Relaxed point defects in TaNCl2 (P63/m)

Each is one defect in a periodic cell, named by the atoms that it adds and removes. Nearby atoms may have rearranged, and its site needn't be the most stable one. Unless it was free, the lattice is the bulk crystal's, which may come from another functional.

One interstitial N atom (Cl36N19Ta18, charge -3), loosely relaxed in r2SCAN+rVV10:
73
Lattice="0 0 11.8989 12.854 0 0 6.427 11.1319 0" pbc="T T T"
Cl 1.887 2.897 0.627
Cl 8.202 3.208 0.701
Cl 7.995 7.925 0.684
N 10.514 5.783 0.78
Ta 8.594 5.714 0.874
N 15.344 6.062 0.932
Cl 5.035 2.328 1.048
Ta 3.56 4.46 1.039
N 12.584 10.333 1.136
Cl 9.274 0.144 1.231
Ta 7.117 0.915 1.155
Cl 5.801 5.499 1.214
N 12.952 6.364 2.136
Cl 11.125 3.297 2.287
Ta 11.337 5.611 2.703
N 8.748 5.502 2.761
Cl 16.579 7.881 2.77
Cl 10.706 8.239 2.8
Ta 14.73 6.292 2.871
N 3.25 4.596 2.958
N 6.723 0.876 3.082
Ta 12.086 10.276 3.109
Cl 3.588 0.152 3.161
Cl 13.85 8.641 3.618
Cl 13.159 4.555 4.094
Cl 5.839 5.613 4.577
Ta 8.675 5.746 4.639
Cl 8.425 3.213 4.709
N 10.599 5.838 4.71
Cl 8.048 7.953 4.848
Ta 3.643 4.616 4.876
Cl 9.253 0.133 5.027
N 15.399 6.206 4.966
Ta 7.115 0.998 5.056
N 12.46 10.494 5.075
Cl 5.269 2.529 5.222
Cl 2.281 2.814 5.481
Cl 11.253 3.245 6.734
N 8.894 5.44 6.727
Ta 10.826 5.502 6.708
Cl 11.052 8.067 6.717
Cl 17.412 8.146 6.778
N 3.872 5.019 6.927
Ta 15.682 6.628 6.878
N 6.843 0.837 7.067
Cl 14.286 8.854 7.057
Ta 12.25 10.297 7.061
Cl 13.337 5.697 7.197
Cl 10.102 11.109 7.192
Cl 8.351 3.185 8.679
Ta 8.622 5.746 8.708
N 10.566 5.787 8.718
Cl 8.22 8.008 8.686
Cl 2.033 3.114 8.873
Ta 3.751 4.638 8.897
Cl 6.054 5.666 8.905
N 15.616 6.32 8.918
N 12.618 10.363 9.045
Cl 9.321 0.138 9.117
Ta 7.167 0.94 9.067
Cl 5.161 2.444 9.079
Cl 11.168 3.191 10.671
N 8.843 5.431 10.683
Ta 10.783 5.451 10.72
Cl 13.314 5.589 10.703
Cl 11.036 8.028 10.734
N 3.816 4.913 10.885
Ta 15.67 6.551 10.921
N 6.788 0.81 11.029
Ta 12.252 10.232 11.027
Cl 10.101 11.05 11.019
Cl 17.404 8.052 11.062
Cl 14.277 8.777 11.083

One interstitial N atom (Cl36N19Ta18, charge +2, atomic moments summing to 0.7 μB), loosely relaxed in r2SCAN+rVV10:
73
Lattice="0 0 11.8989 12.854 0 0 6.427 11.1319 0" pbc="T T T"
N 12.37 8.398 0.596
Cl 8.436 3.319 0.918
N 10.546 6.029 0.921
Ta 8.583 6.159 0.921
Cl 8.3 8.394 0.937
Ta 7.435 1.274 1.018
Cl 5.206 2.545 1.01
Cl 1.99 3.145 0.966
Ta 3.731 4.589 0.967
Cl 6.121 5.741 0.98
N 15.613 6.329 0.963
Cl 9.417 0.175 1.062
N 12.256 9.371 1.223
N 6.792 0.588 2.701
Cl 11.176 3.339 2.761
Cl 13.305 5.724 2.801
N 8.798 5.643 2.874
Ta 10.763 5.571 2.919
Ta 15.663 6.668 2.945
Cl 10.099 11.09 2.923
N 3.799 4.973 2.957
Cl 17.411 8.118 3.024
Ta 12.187 10.239 3.244
Cl 14.314 8.872 3.254
Cl 11 8.016 3.466
Cl 8.193 3.139 4.438
Cl 1.858 3.069 4.82
Cl 5.031 2.376 4.946
Ta 3.576 4.55 4.921
N 10.432 5.576 4.944
Ta 8.458 5.682 4.903
N 15.443 6.233 4.936
Cl 5.949 5.542 5.003
Cl 8.105 7.913 5.084
N 12.476 10.544 5.125
Cl 9.198 0.186 5.182
Ta 7.107 1.072 5.271
Cl 10.972 8.153 6.813
Cl 10.941 2.827 6.869
N 3.663 4.875 6.916
Ta 10.652 5.047 6.871
N 8.68 5.197 6.87
Cl 13.108 5.53 6.902
Ta 15.543 6.602 6.919
Cl 17.308 8.019 6.907
Cl 3.601 0.11 7.109
N 6.824 0.928 7.125
Cl 14.168 8.762 7.059
Ta 12.032 10.203 7.063
Cl 8.072 7.9 8.637
Cl 5.949 5.482 8.771
N 10.426 5.552 8.801
Ta 8.46 5.673 8.839
Ta 3.588 4.53 8.898
N 15.458 6.206 8.907
Cl 9.211 0.18 9.002
Cl 1.876 3.04 8.962
N 12.447 10.442 9.004
Ta 7.087 0.988 9.1
Cl 5.034 2.33 9.299
Cl 8.24 3.16 9.282
Cl 10.999 7.968 10.113
Cl 14.465 8.858 10.717
Ta 10.769 5.557 10.835
Cl 4.656 8.04 10.777
N 3.819 4.94 10.883
N 8.795 5.659 10.875
Ta 15.713 6.649 10.882
Ta 12.229 10.001 10.879
Cl 11.169 3.325 10.989
Cl 13.302 5.715 10.961
N 6.843 0.523 11.223
Cl 10.177 10.905 11.268

One interstitial N atom (Cl36N19Ta18, charge -2, atomic moments summing to 0.7 μB), loosely relaxed in r2SCAN+rVV10:
73
Lattice="0 0 11.8989 12.854 0 0 6.427 11.1319 0" pbc="T T T"
Cl 1.838 3.026 0.725
Cl 8.128 3.263 0.709
Cl 8.038 7.96 0.82
Cl 4.947 2.367 0.939
N 10.55 5.793 0.893
Ta 7.043 0.979 1.011
Ta 8.612 5.752 0.955
N 15.375 6.168 0.99
N 12.468 10.416 0.989
Cl 9.194 0.189 1.054
Ta 3.569 4.533 1.055
Cl 5.833 5.543 1.243
Cl 10.876 3.178 2.432
N 12.995 6.232 2.57
N 8.798 5.482 2.847
Ta 11.211 5.456 2.848
Cl 10.806 8.175 2.877
N 6.696 0.891 2.965
N 3.343 4.675 3.013
Ta 14.96 6.35 2.988
Cl 16.818 7.867 2.964
Cl 14.048 8.818 2.998
Ta 12.074 10.294 2.975
Cl 3.547 0.101 3.07
Cl 13.154 4.276 3.932
Cl 5.897 5.585 4.696
Ta 8.657 5.709 4.737
Cl 8.391 3.196 4.84
N 10.6 5.732 4.8
Cl 9.27 0.11 4.868
Ta 7.133 0.944 4.925
Cl 8.107 7.93 4.908
N 12.536 10.4 4.938
Cl 5.209 2.463 5.024
Ta 3.677 4.576 4.969
N 15.389 6.172 5.016
Cl 2.257 2.837 5.553
Cl 11.239 3.201 6.835
N 8.894 5.431 6.821
Ta 10.832 5.457 6.818
Cl 11.068 8.016 6.764
Cl 17.438 8.134 6.81
N 6.818 0.827 6.931
Ta 15.695 6.647 6.937
Cl 14.306 8.828 6.91
Ta 12.244 10.269 6.931
N 3.893 5.03 6.975
Cl 10.099 11.071 7.001
Cl 13.348 5.636 7.156
Cl 8.234 8.006 8.74
Cl 8.342 3.194 8.793
Ta 8.616 5.748 8.792
N 10.575 5.765 8.807
Ta 7.154 0.935 8.927
Cl 5.127 2.46 8.876
N 15.602 6.338 8.947
N 12.607 10.354 8.914
Cl 9.297 0.126 8.991
Cl 2.012 3.149 8.958
Ta 3.749 4.645 8.953
Cl 6.058 5.677 8.995
Cl 11.167 3.213 10.795
N 8.857 5.477 10.783
Ta 10.793 5.475 10.811
Cl 13.319 5.626 10.771
Cl 11.004 8.047 10.795
Cl 10.044 11.096 10.808
N 6.735 0.855 10.887
N 3.808 4.97 10.929
Ta 12.186 10.28 10.894
Ta 15.653 6.624 10.952
Cl 14.243 8.814 10.997
Cl 17.387 8.114 11.094

Cl in place of one N atom (Cl37N17Ta18, charge +2), loosely relaxed in r2SCAN+rVV10:
72
Lattice="0 0 11.8989 12.854 0 0 6.427 11.1319 0" pbc="T T T"
Cl 9.422 0.201 0.998
Ta 7.429 1.276 0.997
Cl 5.231 2.537 0.998
Cl 2.034 3.141 0.989
Cl 8.438 3.32 0.991
Ta 3.753 4.615 0.989
Cl 6.123 5.754 0.997
N 10.558 6.028 0.991
Ta 8.6 6.165 0.99
N 15.636 6.339 0.991
Cl 8.321 8.388 0.989
Cl 12.128 8.831 0.995
N 6.811 0.551 2.693
Cl 11.194 3.328 2.812
Cl 13.321 5.705 2.811
Cl 10.136 11.001 2.769
N 8.804 5.641 2.94
N 3.816 4.963 2.983
Ta 10.775 5.563 2.987
Ta 15.679 6.665 2.98
Cl 17.458 8.08 3.097
Ta 12.207 10.127 3.094
Cl 14.383 8.854 3.208
Cl 11.074 7.934 3.706
Cl 8.211 3.107 4.473
Cl 5.021 2.328 4.791
Cl 1.855 3.053 4.847
Ta 3.572 4.536 4.943
Cl 9.177 0.146 5.048
Ta 7.071 0.994 5.035
N 10.427 5.497 5.016
Ta 8.462 5.637 4.973
N 15.433 6.21 4.955
N 12.426 10.453 4.985
Cl 5.95 5.486 5.067
Cl 8.104 7.863 5.182
Cl 3.582 0.064 6.948
N 6.797 0.871 6.946
Cl 10.942 2.752 6.943
N 3.655 4.866 6.941
Ta 10.644 4.973 6.942
N 8.674 5.132 6.941
Cl 13.1 5.495 6.94
Ta 15.531 6.582 6.94
Cl 17.287 8.011 6.936
Cl 10.964 8.104 6.939
Cl 14.147 8.753 6.945
Ta 12.015 10.158 6.946
Cl 8.104 7.864 8.697
Cl 9.176 0.148 8.846
Cl 5.95 5.489 8.821
Ta 7.07 0.996 8.855
Ta 3.575 4.538 8.935
N 10.427 5.5 8.866
Ta 8.464 5.639 8.907
N 15.437 6.213 8.927
N 12.426 10.454 8.905
Cl 1.858 3.055 9.034
Cl 5.022 2.329 9.105
Cl 8.212 3.109 9.412
Cl 11.07 7.937 10.179
Cl 14.38 8.851 10.678
Cl 17.459 8.083 10.788
Ta 12.205 10.129 10.797
N 3.819 4.964 10.899
N 8.804 5.644 10.942
Ta 10.777 5.563 10.897
Ta 15.682 6.666 10.905
Cl 11.192 3.328 11.069
Cl 13.322 5.702 11.06
Cl 10.138 11.004 11.123
N 6.812 0.55 11.2

Cl in place of one N atom (Cl37N17Ta18, charge +1, atomic moments summing to 0.8 μB), loosely relaxed in r2SCAN+rVV10:
72
Lattice="0 0 11.8989 12.854 0 0 6.427 11.1319 0" pbc="T T T"
Cl 9.439 0.239 1.004
Ta 7.413 1.275 0.997
Cl 5.212 2.542 0.997
Cl 2.042 3.161 0.992
Cl 8.429 3.346 0.98
Ta 3.77 4.637 0.994
Cl 6.118 5.758 1.002
N 10.588 6 0.99
Ta 8.632 6.106 0.988
N 15.652 6.372 0.995
Cl 8.331 8.338 0.989
Cl 12.081 8.832 0.991
N 6.798 0.53 2.669
Cl 11.215 3.301 2.795
Cl 13.346 5.678 2.821
Cl 10.096 10.95 2.792
N 8.836 5.611 2.941
N 3.813 4.982 2.989
Ta 10.801 5.539 2.989
Ta 15.697 6.686 2.984
Cl 17.489 8.092 3.111
Ta 12.192 10.109 3.111
Cl 14.397 8.851 3.15
Cl 11.107 7.886 3.722
Cl 8.217 3.106 4.47
Cl 5.003 2.345 4.629
Cl 1.852 3.081 4.888
Ta 6.99 0.974 5.016
Ta 3.575 4.568 4.974
N 10.454 5.455 5.022
Ta 8.49 5.569 4.976
N 15.448 6.246 4.969
N 12.418 10.378 5
Cl 9.117 0.134 5.054
Cl 5.949 5.464 5.084
Cl 8.104 7.805 5.169
N 6.759 1.013 6.942
Cl 10.959 2.693 6.942
N 3.662 4.888 6.945
Ta 10.675 4.912 6.939
N 8.694 5.09 6.939
Cl 13.063 5.497 6.944
Ta 15.558 6.681 6.945
Cl 17.375 8.02 6.942
Cl 10.911 8.272 6.939
Cl 14.174 8.673 6.943
Ta 11.881 10.389 6.944
Cl 3.467 0.302 6.952
Cl 8.106 7.81 8.703
Cl 9.121 0.141 8.829
Cl 5.949 5.474 8.816
Ta 6.993 0.979 8.865
Ta 3.578 4.571 8.912
N 10.453 5.461 8.855
Ta 8.491 5.574 8.899
N 15.452 6.25 8.92
N 12.423 10.381 8.885
Cl 1.854 3.086 9.006
Cl 5.006 2.348 9.257
Cl 8.216 3.113 9.41
Cl 11.111 7.891 10.156
Cl 14.403 8.858 10.739
Cl 17.494 8.093 10.784
Ta 12.198 10.114 10.775
N 3.815 4.985 10.902
Ta 10.803 5.546 10.89
N 8.836 5.619 10.936
Ta 15.7 6.688 10.91
Cl 11.218 3.307 11.075
Cl 13.347 5.683 11.059
Cl 10.101 10.954 11.094
N 6.803 0.533 11.224

Cl in place of one Ta atom (Cl37N18Ta17, charge -2), loosely relaxed in r2SCAN+rVV10:
72
Lattice="0 0 11.8989 12.854 0 0 6.427 11.1319 0" pbc="T T T"
Cl 8.076 3.464 0.583
Cl 1.825 3.157 0.912
Ta 8.473 5.766 0.869
N 10.484 5.837 0.891
Cl 8.167 8.072 0.93
Ta 3.69 4.471 0.969
Cl 5.944 5.827 1.042
N 15.53 6.339 0.991
N 12.42 9.855 1.016
Cl 5.033 2.606 1.076
Cl 16.371 10.827 1.745
Cl 8.133 0.956 1.913
Cl 11.059 3.145 2.7
N 8.766 5.426 2.845
Ta 10.719 5.404 2.818
Ta 12.166 10.02 2.789
Cl 10.123 11.078 2.847
Cl 13.264 5.525 2.914
Ta 15.614 6.604 2.923
N 7.031 0.541 2.976
N 3.716 4.895 2.964
Cl 17.398 8.028 3.092
Cl 10.953 7.924 3.184
Cl 14.232 8.672 3.34
Cl 8.253 3.147 4.728
Cl 5.044 2.332 4.757
Ta 8.503 5.617 4.838
N 10.465 5.611 4.838
Cl 8.068 7.877 4.865
Cl 1.881 3.025 4.96
Ta 3.601 4.546 4.958
Cl 5.931 5.52 4.991
N 15.458 6.197 4.969
N 12.465 10.4 5.029
Cl 9.213 0.123 5.238
Ta 7.019 0.867 5.162
N 8.764 5.369 6.818
Ta 10.728 5.378 6.819
Cl 10.991 7.942 6.764
Cl 11.087 3.115 6.855
Ta 15.578 6.6 6.949
Cl 17.343 8.056 6.892
N 3.713 4.884 6.952
Cl 13.267 5.494 6.956
Cl 14.188 8.705 7.008
Ta 12.101 10.252 7.046
N 6.65 0.847 7.053
Cl 9.947 11.026 7.076
Cl 8.113 7.97 8.654
Ta 8.51 5.714 8.802
N 10.476 5.708 8.785
Cl 8.247 3.227 8.891
Cl 5.952 5.622 8.879
N 15.503 6.26 8.934
Cl 9.249 0.153 8.973
Cl 4.998 2.438 8.979
Cl 1.856 3.116 9
Ta 3.631 4.562 8.96
N 12.527 10.311 8.987
Ta 7.077 0.9 9.103
Cl 10.986 8.021 10.59
Cl 11.128 3.324 10.822
N 8.794 5.637 10.777
Ta 10.756 5.601 10.798
Cl 17.463 8.094 10.849
N 3.773 4.967 10.925
Cl 13.301 5.661 10.919
Ta 15.645 6.706 10.94
Cl 14.36 8.815 10.893
N 6.681 0.833 10.965
Ta 12.167 10.365 11.047
Cl 3.569 0.007 11.058

Cl in place of one Ta atom (Cl37N18Ta17, charge -4), loosely relaxed in r2SCAN+rVV10:
72
Lattice="0 0 11.8989 12.854 0 0 6.427 11.1319 0" pbc="T T T"
Cl 10.689 0.165 0.793
Cl 8.073 3.42 0.843
Cl 14.626 3.136 0.948
Ta 8.423 5.697 0.924
N 10.442 5.823 0.928
Cl 8.096 8.026 0.939
Ta 3.651 4.448 0.981
Cl 5.896 5.796 1.02
N 15.503 6.319 0.992
N 12.397 9.884 0.993
Cl 4.995 2.592 1.051
Cl 8.849 0.457 1.833
Cl 11.061 3.243 2.803
Ta 12.244 10.263 2.806
N 8.741 5.501 2.911
Ta 10.701 5.519 2.877
Cl 13.271 5.526 2.944
Ta 15.591 6.618 2.931
Cl 10.067 11.096 2.91
N 6.923 0.672 3
N 3.695 4.888 2.966
Cl 17.384 8.049 3.042
Cl 10.972 7.933 3.147
Cl 14.261 8.674 3.209
Cl 8.244 3.187 4.835
Ta 7.069 0.799 4.941
Cl 5.008 2.394 4.866
Ta 8.484 5.639 4.892
N 10.438 5.637 4.901
Cl 8.073 7.913 4.946
Cl 1.838 3.043 4.957
Ta 3.602 4.523 4.955
Cl 5.91 5.573 4.972
N 15.465 6.201 4.969
N 12.486 10.3 5.02
Cl 9.249 0.081 5.242
Cl 10.981 7.898 6.843
Cl 11.071 3.148 6.902
N 8.732 5.402 6.877
Ta 10.702 5.431 6.878
Cl 13.259 5.475 6.944
Ta 15.566 6.599 6.944
Cl 17.361 8.034 6.915
N 6.61 0.862 6.994
N 3.699 4.869 6.952
Cl 14.202 8.665 6.995
Ta 12.101 10.35 7.002
Cl 9.901 11.051 7.009
N 10.437 5.691 8.846
Cl 8.081 7.963 8.751
Cl 8.214 3.227 8.915
Cl 5.917 5.614 8.899
Ta 8.479 5.69 8.854
N 15.475 6.24 8.931
Cl 9.255 0.135 8.953
Cl 4.954 2.443 8.975
Cl 1.803 3.096 8.979
Ta 3.597 4.538 8.953
N 12.524 10.275 8.966
Ta 7.055 0.849 9.056
Cl 10.974 7.984 10.627
N 8.745 5.572 10.831
Cl 17.444 8.047 10.841
N 6.66 0.844 10.912
Cl 11.078 3.299 10.883
N 3.723 4.926 10.925
Ta 10.705 5.577 10.862
Cl 13.272 5.617 10.924
Ta 15.608 6.677 10.944
Cl 14.353 8.775 10.895
Cl 9.95 11.116 11.039
Ta 12.155 10.364 11.074

Cl in place of one Ta atom (Cl37N18Ta17, charge -1, atomic moments summing to 0.7 μB), loosely relaxed in r2SCAN+rVV10:
72
Lattice="0 0 11.8989 12.854 0 0 6.427 11.1319 0" pbc="T T T"
Cl 8.066 3.453 0.56
Cl 1.822 3.148 0.915
Ta 8.466 5.755 0.86
N 10.484 5.795 0.889
Cl 8.165 8.059 0.922
Ta 3.683 4.46 0.976
Cl 5.943 5.817 1.043
N 15.502 6.326 0.992
Cl 5.029 2.596 1.094
N 12.417 9.922 1.112
Cl 16.228 10.731 1.548
Cl 8.125 0.965 1.86
Cl 11.027 3.083 2.702
Ta 10.708 5.33 2.805
N 8.76 5.407 2.842
N 7.017 0.529 2.857
Cl 13.233 5.515 2.924
Ta 15.597 6.594 2.92
Cl 10.105 11.099 2.949
N 3.71 4.898 2.965
Ta 12.105 9.998 2.95
Cl 10.906 7.951 3.055
Cl 17.35 8.049 3.064
Cl 14.171 8.644 3.408
Cl 8.253 3.143 4.722
Cl 5.072 2.342 4.781
N 10.473 5.646 4.818
Ta 8.505 5.653 4.83
Cl 8.088 7.905 4.846
Cl 1.901 3.023 4.973
Ta 3.607 4.553 4.96
Cl 5.939 5.54 4.964
N 15.456 6.194 4.972
N 12.462 10.445 5.023
Cl 9.21 0.123 5.13
Ta 7.033 0.916 5.191
Cl 11.006 7.986 6.746
Cl 11.086 3.126 6.834
N 8.772 5.38 6.803
Ta 10.736 5.377 6.807
Ta 15.592 6.598 6.948
Cl 17.339 8.065 6.892
N 3.736 4.892 6.952
Cl 13.266 5.519 6.954
Cl 14.197 8.738 7.035
N 6.751 0.833 7.052
Ta 12.134 10.232 7.063
Cl 10.005 11.063 7.073
Cl 8.121 7.982 8.652
Ta 8.516 5.728 8.792
N 10.484 5.727 8.771
Cl 8.257 3.232 8.879
Cl 5.959 5.623 8.893
N 15.506 6.251 8.932
Cl 9.243 0.155 8.978
Cl 5.038 2.416 9.025
Cl 1.893 3.1 8.975
Ta 3.646 4.569 8.956
N 12.497 10.377 9.003
Ta 7.084 0.925 9.144
Cl 10.992 8.032 10.644
Cl 11.117 3.314 10.797
N 8.799 5.638 10.769
Ta 10.76 5.587 10.79
N 3.771 4.962 10.931
Cl 13.299 5.642 10.896
Ta 15.636 6.681 10.945
Cl 17.422 8.104 10.864
Cl 14.312 8.806 10.894
N 6.783 0.77 11.039
Cl 3.629 0.016 11.119
Ta 12.206 10.328 11.108

Cl in place of one Ta atom (Cl37N18Ta17, charge -3, atomic moments summing to 0.8 μB), loosely relaxed in r2SCAN+rVV10:
72
Lattice="0 0 11.8989 12.854 0 0 6.427 11.1319 0" pbc="T T T"
Cl 8.064 3.49 0.669
Cl 14.671 3.149 0.922
Ta 8.448 5.763 0.883
N 10.467 5.864 0.899
Cl 8.128 8.079 0.928
Ta 3.683 4.466 0.983
Cl 5.919 5.837 1.05
N 15.527 6.327 0.999
N 12.374 9.86 0.996
Cl 5.036 2.611 1.1
Cl 17.05 11.053 1.303
Cl 8.307 0.766 1.936
Cl 11.044 3.194 2.708
Ta 10.71 5.447 2.829
Ta 12.166 10.09 2.78
N 8.754 5.466 2.861
Cl 13.261 5.525 2.916
Ta 15.605 6.614 2.936
Cl 10.076 11.082 2.859
N 7.027 0.502 2.979
N 3.704 4.887 2.977
Cl 17.385 8.022 3.11
Cl 10.971 7.929 3.208
Cl 14.262 8.683 3.242
Cl 8.228 3.154 4.733
Cl 5.009 2.329 4.82
Ta 8.489 5.605 4.847
N 10.45 5.607 4.854
Cl 8.052 7.869 4.894
Cl 1.849 3.027 4.964
Ta 3.583 4.535 4.958
Cl 5.91 5.516 5.003
N 15.44 6.19 4.974
N 12.412 10.361 5.031
Ta 6.989 0.816 5.066
Cl 9.192 0.097 5.22
N 8.748 5.37 6.834
Ta 10.708 5.39 6.831
Cl 10.986 7.912 6.776
Cl 11.074 3.12 6.864
Cl 17.333 8.041 6.899
N 6.671 0.817 7.03
N 3.696 4.874 6.96
Cl 13.261 5.477 6.98
Ta 15.565 6.582 6.956
Cl 14.181 8.692 6.994
Ta 12.113 10.269 7.052
Cl 9.941 11.019 7.104
Cl 8.102 7.973 8.66
Ta 8.502 5.712 8.817
N 10.461 5.703 8.801
Cl 5.001 2.448 8.931
Cl 8.241 3.228 8.913
Cl 5.939 5.624 8.886
N 15.494 6.253 8.945
Cl 9.262 0.142 8.986
Cl 1.85 3.102 9.021
Ta 3.625 4.557 8.974
N 12.536 10.292 8.996
Ta 7.085 0.884 9.083
Cl 10.983 8.025 10.576
N 8.776 5.646 10.788
Ta 10.736 5.611 10.82
Cl 17.457 8.076 10.844
N 6.66 0.856 10.941
Cl 11.097 3.334 10.86
N 3.764 4.954 10.934
Cl 13.289 5.653 10.927
Cl 14.361 8.803 10.927
Cl 3.54 0.031 11.028
Ta 15.636 6.704 10.952
Ta 12.146 10.389 11.047

N in place of one Cl atom (Cl35N19Ta18, charge -2), loosely relaxed in r2SCAN+rVV10:
72
Lattice="0 0 11.8989 12.854 0 0 6.427 11.1319 0" pbc="T T T"
Cl 8.923 0.469 0.994
Ta 6.65 1.311 0.993
N 5.269 2.692 0.993
Cl 2.102 2.868 0.995
Cl 8.197 3.369 0.991
Ta 4.051 4.094 0.992
Cl 6.009 5.8 0.995
Ta 8.505 5.827 0.993
N 10.504 5.802 0.992
N 15.494 6.258 0.992
Cl 8.208 8.103 0.99
N 12.225 10.551 0.992
Cl 14.141 8.803 2.764
Cl 11.089 3.218 2.895
N 3.818 4.796 2.938
Ta 15.666 6.471 2.868
Ta 12.158 10.294 2.941
N 6.61 0.898 3.009
N 8.789 5.512 2.968
Ta 10.758 5.484 2.959
Cl 13.311 5.521 2.979
Cl 17.308 8.059 3.032
Cl 10.989 7.977 3.079
Cl 9.973 11.006 3.207
Cl 9.285 0.086 4.834
Ta 7.135 0.86 4.945
Cl 1.897 2.979 4.924
Cl 8.308 3.172 4.896
Ta 3.656 4.45 4.934
Cl 6.001 5.565 4.94
Ta 8.52 5.689 4.962
N 10.493 5.68 4.965
N 15.529 6.115 4.956
Cl 8.157 7.951 5.033
N 12.628 10.297 4.964
Cl 5.073 2.366 5.106
N 6.82 0.78 6.942
Cl 11.112 3.126 6.94
N 3.793 4.799 6.942
N 8.79 5.389 6.942
Ta 10.759 5.39 6.941
Cl 13.308 5.462 6.939
Ta 15.658 6.485 6.943
Cl 11.073 7.908 6.946
Cl 17.41 7.959 6.944
Cl 14.305 8.688 6.943
Ta 12.277 10.193 6.941
Cl 10.111 10.944 6.941
Cl 5.072 2.365 8.776
Cl 8.156 7.95 8.849
Ta 7.135 0.86 8.94
Ta 3.656 4.447 8.946
Cl 6.002 5.562 8.947
Ta 8.52 5.688 8.924
N 10.494 5.679 8.92
N 15.528 6.113 8.927
N 12.627 10.297 8.92
Cl 9.285 0.083 9.049
Cl 1.897 2.978 8.958
Cl 8.31 3.17 8.982
Cl 9.973 11.004 10.677
Cl 10.989 7.976 10.81
Cl 17.308 8.057 10.85
N 6.611 0.896 10.875
N 3.819 4.794 10.946
N 8.79 5.51 10.916
Ta 10.758 5.482 10.923
Cl 13.311 5.521 10.9
Ta 12.159 10.292 10.942
Cl 11.09 3.216 10.988
Ta 15.668 6.468 11.015
Cl 14.14 8.803 11.122

N in place of one Cl atom (Cl35N19Ta18, charge -1, atomic moments summing to 0.7 μB), loosely relaxed in r2SCAN+rVV10:
72
Lattice="0 0 11.8989 12.854 0 0 6.427 11.1319 0" pbc="T T T"
Cl 8.926 0.45 0.993
Ta 6.713 1.218 0.993
Cl 2.379 2.675 0.992
N 5.343 2.775 0.992
Cl 8.143 3.362 1.002
Ta 4.01 4.245 0.988
Cl 5.994 5.771 0.989
Ta 8.538 5.824 0.998
N 10.507 5.791 0.997
N 15.522 6.169 0.988
Cl 8.182 8.084 0.996
N 12.243 10.554 0.991
Cl 14.142 8.792 2.762
Cl 11.08 3.208 2.91
N 3.816 4.822 2.95
Ta 15.638 6.48 2.881
N 6.604 0.889 3.011
N 8.789 5.503 2.975
Ta 10.757 5.471 2.977
Cl 13.309 5.5 2.954
Cl 17.304 8.054 2.981
Ta 12.147 10.276 2.973
Cl 10.989 7.975 3.06
Cl 9.97 11.003 3.208
Cl 9.272 0.08 4.831
Cl 1.899 3 4.93
Cl 8.293 3.164 4.911
Cl 5.996 5.578 4.93
N 15.521 6.145 4.95
Ta 7.133 0.871 4.952
Ta 3.651 4.47 4.951
Ta 8.515 5.7 4.972
N 10.493 5.686 4.969
Cl 8.158 7.958 5.035
N 12.617 10.293 4.964
Cl 5.064 2.38 5.092
N 6.797 0.777 6.942
Cl 11.118 3.134 6.944
N 3.79 4.832 6.937
N 8.79 5.391 6.946
Ta 10.763 5.392 6.946
Cl 13.304 5.481 6.933
Ta 15.641 6.524 6.938
Cl 17.408 7.979 6.94
Cl 14.306 8.704 6.938
Ta 12.249 10.192 6.94
Cl 10.098 10.965 6.942
Cl 11.063 7.921 6.953
Cl 5.064 2.378 8.789
Ta 7.134 0.869 8.934
Cl 1.9 2.998 8.939
Ta 3.651 4.469 8.921
Cl 5.997 5.574 8.949
Ta 8.516 5.696 8.924
N 10.493 5.681 8.925
N 15.52 6.142 8.924
Cl 8.158 7.953 8.862
N 12.618 10.291 8.918
Cl 8.296 3.161 8.975
Cl 9.272 0.076 9.05
Cl 9.971 11 10.672
Cl 10.989 7.971 10.839
N 6.604 0.885 10.873
N 3.814 4.819 10.926
N 8.789 5.496 10.918
Ta 10.756 5.467 10.916
Cl 13.309 5.496 10.912
Cl 17.303 8.052 10.887
Ta 12.147 10.271 10.907
Cl 11.079 3.205 10.989
Ta 15.638 6.476 10.995
Cl 14.142 8.791 11.123

N in place of one Ta atom (Cl36N19Ta17, charge +2), loosely relaxed in r2SCAN+rVV10:
72
Lattice="0 0 11.8989 12.854 0 0 6.427 11.1319 0" pbc="T T T"
Cl 9.391 1.517 0.44
Cl 8.09 3.033 0.552
Cl 14.195 3.092 0.849
Cl 4.662 2.457 0.919
Ta 3.248 4.268 0.934
Cl 6.28 5.272 0.945
N 15.272 6.175 0.948
N 10.585 5.531 1.142
Ta 8.567 5.797 1.117
Cl 8.233 8.011 1.327
N 12.487 10.678 1.291
N 6.688 0.435 1.858
N 7.22 1.232 2.494
Cl 17.285 7.958 2.834
Cl 14.019 8.643 2.769
N 3.59 4.777 2.861
Ta 15.55 6.496 2.875
Cl 9.862 10.842 2.869
N 8.776 5.178 3.038
Cl 11.024 2.734 3.111
Ta 10.719 4.953 3.054
Ta 11.823 9.717 3.074
Cl 13.158 5.443 3.204
Cl 10.841 7.741 3.395
Cl 5.094 2.25 4.529
N 12.404 10.43 4.698
Cl 15.531 11.116 4.653
Cl 5.959 5.411 4.77
Ta 3.628 4.518 4.932
N 15.527 6.182 4.915
Ta 7.06 0.939 5.024
N 10.477 5.473 5.019
Cl 8.077 7.803 5.008
Cl 1.97 2.968 5.088
Ta 8.524 5.571 5.069
Cl 8.284 3.059 5.27
Cl 14.248 8.762 6.726
N 6.834 0.696 6.845
Cl 11.014 7.989 6.763
Cl 17.434 8.065 6.807
N 3.815 4.892 6.905
Ta 15.704 6.602 6.919
Cl 10.099 11.044 6.907
Ta 10.808 5.383 7.037
Cl 13.322 5.596 6.971
Ta 12.185 10.135 6.984
N 8.82 5.442 7.052
Cl 11.168 3.161 7.199
Cl 5.144 2.433 8.66
Cl 9.274 0.094 8.777
Ta 7.215 1.054 8.936
Cl 1.996 3.129 8.898
Ta 3.749 4.58 8.925
N 15.691 6.306 8.904
N 12.512 10.294 8.861
Cl 8.344 3.193 9.049
Cl 6.06 5.633 9.028
Ta 8.616 5.922 9.026
N 10.559 5.898 8.985
Cl 8.252 8.149 8.955
Cl 13.326 5.91 10.474
N 6.814 0.834 10.765
Cl 11.37 3.408 10.754
Ta 12.34 10.343 10.781
Cl 10.157 11.037 10.864
N 3.7 4.874 10.959
N 8.891 5.631 11.005
Ta 10.857 5.601 11.036
Ta 15.666 6.612 10.96
Cl 17.457 8.012 11.107
Cl 14.384 9.031 11.18
Cl 11.161 8.061 11.498
